Relaxed structures: Fm-3m RbF(100) on Immm RbO(001)

3 cells of RbF(100) on 2 of RbO(001), with [011] along [100]; the film is strained by +4.8% and +0.4% in the plane and −0.8% along its normal. The learned potential PET-MAD placed the film on the substrate, for up to three pairs of terminations. DFT then relaxed up to 6 Å on each side of the interface, with the rest of the substrate held and the rest of the film rigid, and the same atoms of each slab alone.

The interface (21 F, 24 O and 45 Rb atoms), relaxed in r2SCAN+rVV10:
90
Lattice="4.14 0 0 0 11.9021 0 0 0 53.76" pbc="T T F"
Rb 4.13 5.941 6.972
Rb 4.13 11.892 6.972
O 2.062 0.753 8.55
O 2.062 6.704 8.55
O 2.061 5.193 8.553
O 2.061 11.144 8.553
Rb 2.069 2.973 10.172
Rb 2.069 8.924 10.172
Rb 4.135 0 10.281
Rb 4.135 5.951 10.281
O 4.136 2.219 11.977
O 4.139 3.724 11.974
O 4.136 8.17 11.977
O 4.139 9.675 11.974
Rb 0 0 13.749
Rb 2.07 2.975 13.685
Rb 0 5.951 13.749
Rb 2.07 8.927 13.685
O 2.07 0.758 15.473
O 2.07 5.193 15.473
O 2.07 6.709 15.473
O 2.07 11.145 15.473
Rb 0 0 17.198
Rb 0 5.951 17.198
Rb 2.07 2.975 17.262
Rb 2.07 8.927 17.262
O 0 2.218 18.986
O 0 3.733 18.986
O 0 8.169 18.986
O 0 9.684 18.986
Rb 2.07 2.975 20.71
Rb 2.07 8.927 20.71
Rb 0 0 20.774
Rb 0 5.951 20.774
O 2.073 0.743 22.501
O 2.073 5.204 22.5
O 2.073 6.703 22.5
O 2.073 11.147 22.495
Rb 2.086 2.974 24.139
Rb 2.087 8.925 24.174
Rb 0.007 5.952 24.315
Rb 0.007 11.889 24.31
O 0.018 2.214 25.911
O 0.018 3.717 25.928
O 0.021 8.171 25.949
O 0.021 9.673 25.958
Rb 2.089 2.945 27.409
Rb 2.092 8.913 27.47
Rb 0.033 0.813 30.017
Rb 0.033 4.955 30.029
F 2.105 2.883 30.167
F 2.102 6.922 30.164
Rb 0.03 8.828 30.248
F 2.102 10.743 30.153
F 0.035 0.879 32.82
F 0.035 4.881 32.824
Rb 2.105 2.879 32.867
Rb 2.105 6.83 32.91
F 0.035 8.832 32.917
Rb 2.104 10.835 32.905
Rb 0.037 0.892 35.654
F 2.107 2.875 35.654
Rb 0.037 4.859 35.654
F 2.107 6.843 35.654
Rb 0.037 8.826 35.654
F 2.107 10.81 35.654
F 0.037 0.892 38.424
Rb 2.107 2.875 38.424
F 0.037 4.859 38.424
Rb 2.107 6.843 38.424
F 0.037 8.826 38.424
Rb 2.107 10.81 38.424
Rb 0.037 0.892 41.195
F 2.107 2.875 41.195
Rb 0.037 4.859 41.195
F 2.107 6.843 41.195
Rb 0.037 8.826 41.195
F 2.107 10.81 41.195
F 0.033 0.895 43.994
Rb 2.116 2.885 43.965
F 0.033 4.862 43.994
Rb 2.116 6.852 43.965
F 0.033 8.829 43.994
Rb 2.116 10.819 43.965
Rb 0.036 0.893 46.74
F 2.106 2.875 46.692
Rb 0.036 4.86 46.74
F 2.106 6.842 46.692
Rb 0.036 8.827 46.74
F 2.106 10.809 46.692

The strained slab of Fm-3m RbF(100) alone (21 F and 21 Rb atoms), relaxed in r2SCAN+rVV10:
42
Lattice="4.14 0 0 0 11.9021 0 0 0 30.24" pbc="T T F"
Rb 0.045 0.897 6.802
F 2.112 2.882 6.846
Rb 0.04 4.864 6.801
Rb 0.038 8.831 6.808
F 2.109 6.844 6.851
F 2.111 10.823 6.853
F 0.037 8.833 9.549
F 0.041 0.903 9.558
Rb 2.115 2.88 9.577
F 0.042 4.863 9.557
Rb 2.11 6.84 9.585
Rb 2.108 10.82 9.585
Rb 0.042 0.882 12.353
F 2.112 2.865 12.353
Rb 0.042 4.849 12.353
F 2.112 6.833 12.353
Rb 0.042 8.816 12.353
F 2.112 10.8 12.353
F 0.042 0.882 15.123
Rb 2.112 2.865 15.123
F 0.042 4.849 15.123
Rb 2.112 6.833 15.123
F 0.042 8.816 15.123
Rb 2.112 10.8 15.123
Rb 0.042 0.882 17.894
F 2.112 2.865 17.894
Rb 0.042 4.849 17.894
F 2.112 6.833 17.894
Rb 0.042 8.816 17.894
F 2.112 10.8 17.894
F 0.038 0.885 20.693
Rb 2.121 2.874 20.664
F 0.038 4.852 20.693
Rb 2.121 6.842 20.664
F 0.038 8.819 20.693
Rb 2.121 10.809 20.664
Rb 0.041 0.883 23.439
F 2.11 2.865 23.391
Rb 0.041 4.85 23.439
F 2.11 6.832 23.391
Rb 0.041 8.817 23.439
F 2.11 10.799 23.391
